Relaxed structures from a DFT study of the aqueous cleavage of the Ge-Si bond of Ge(SiH3)(OH)2-SiH3 (a cluster model of SiGe) by HF2⁻; 2 further explicit waters

They can include metastable forms and fragments. Learned potentials proposed many of the starting structures.

The reactants' complex (2 F, 1 Ge, 13 H, 4 O and 2 Si atoms, charge -1, singlet), relaxed in B3LYP-D4 in a continuum of water:
22
pbc="F F F"
O 0.348 0.879 -1.285
Ge 0.712 -0.458 -0.092
O -0.884 -0.818 0.73
Si 1.394 -2.418 -1.311
Si 2.106 0.527 1.596
F -1.667 -0.021 -2.826
F -2.637 -1.34 -1.23
O -0.716 3.033 0.14
O -1.897 1.332 2.068
H -0.35 0.593 -1.925
H -1.54 0.517 1.629
H 0.313 -2.816 -2.246
H 2.632 -2.115 -2.072
H 1.658 -3.52 -0.351
H 2.668 -0.553 2.445
H 1.302 1.455 2.427
H 3.209 1.263 0.931
H -1.567 -1.086 0.066
H -2.17 -0.686 -2.045
H -1.156 2.528 0.858
H -0.324 2.327 -0.422
H -1.433 1.378 2.917

The products' complex (2 F, 1 Ge, 13 H, 4 O and 2 Si atoms, charge -1, singlet), relaxed in B3LYP-D4 in a continuum of water:
22
pbc="F F F"
O -1.952 -2.277 1.514
Ge -0.882 -1.097 0.646
O 0.105 -0.065 1.781
Si -0.966 -0.756 -1.717
Si 3.202 -0.679 -0.482
F 0.487 -2.399 0.631
F -2.298 0.247 0.847
O -2.092 2.763 -0.006
O 0.627 2.49 0.762
H -2.804 -1.849 1.697
H 0.938 -0.523 1.98
H -2.358 -1.013 -2.164
H -0.61 0.653 -2.008
H -0.039 -1.668 -2.428
H 2.001 -0.044 -1.071
H 3.304 -2.087 -0.936
H 3.124 -0.626 0.998
H -2.226 1.828 0.284
H -2.206 2.742 -0.968
H 4.408 0.064 -0.93
H 0.509 1.587 1.134
H -0.271 2.711 0.436

An intermediate (2 F, 1 Ge, 13 H, 4 O and 2 Si atoms, charge -1, singlet), relaxed in B3LYP-D4 in a continuum of water:
22
pbc="F F F"
O -0.297 -2.321 -0.434
Ge -0.311 -0.287 -0.407
O 1.404 -0.273 -1.083
Si -2.075 -0.144 -2.018
Si -0.442 -0.205 1.986
F -0.222 1.718 -0.54
F -2.294 -3.482 0.123
O 3.085 0.871 0.829
O 1.462 3.186 0.853
H -1.401 -2.961 -0.118
H 1.667 -1.179 -1.307
H -2.605 -1.476 -2.409
H -1.549 0.539 -3.229
H -3.186 0.667 -1.457
H 0.544 -1.161 2.557
H -0.186 1.15 2.532
H -1.804 -0.639 2.398
H 1.809 3.873 0.265
H 0.419 -2.698 0.101
H 2.619 1.731 0.916
H 2.559 0.407 0.138
H 0.804 2.685 0.306

An intermediate (2 F, 1 Ge, 13 H, 4 O and 2 Si atoms, charge -1, singlet), relaxed in B3LYP-D4 in a continuum of water:
22
pbc="F F F"
O -0.872 -0.276 -0.524
Ge 0.201 -0.897 0.764
O 0.573 -2.589 0.365
Si -0.381 -0.473 3.042
Si -2.163 2.349 0.916
F 1.772 -0.044 0.424
F 0.821 -2.951 -2.351
O 0.329 -0.685 -2.895
O 2.599 0.589 -2.152
H -1.331 0.573 -0.171
H 0.658 -2.756 -0.602
H -1.82 -0.778 3.19
H -0.084 0.952 3.299
H 0.45 -1.36 3.89
H -1.216 3.464 1.345
H -2.906 2.202 2.239
H -3.192 3.224 0.207
H 0.615 -1.952 -2.632
H 1.173 -0.177 -2.759
H -0.222 -0.43 -2.107
H 2.397 0.464 -1.203
H 2.602 1.55 -2.285
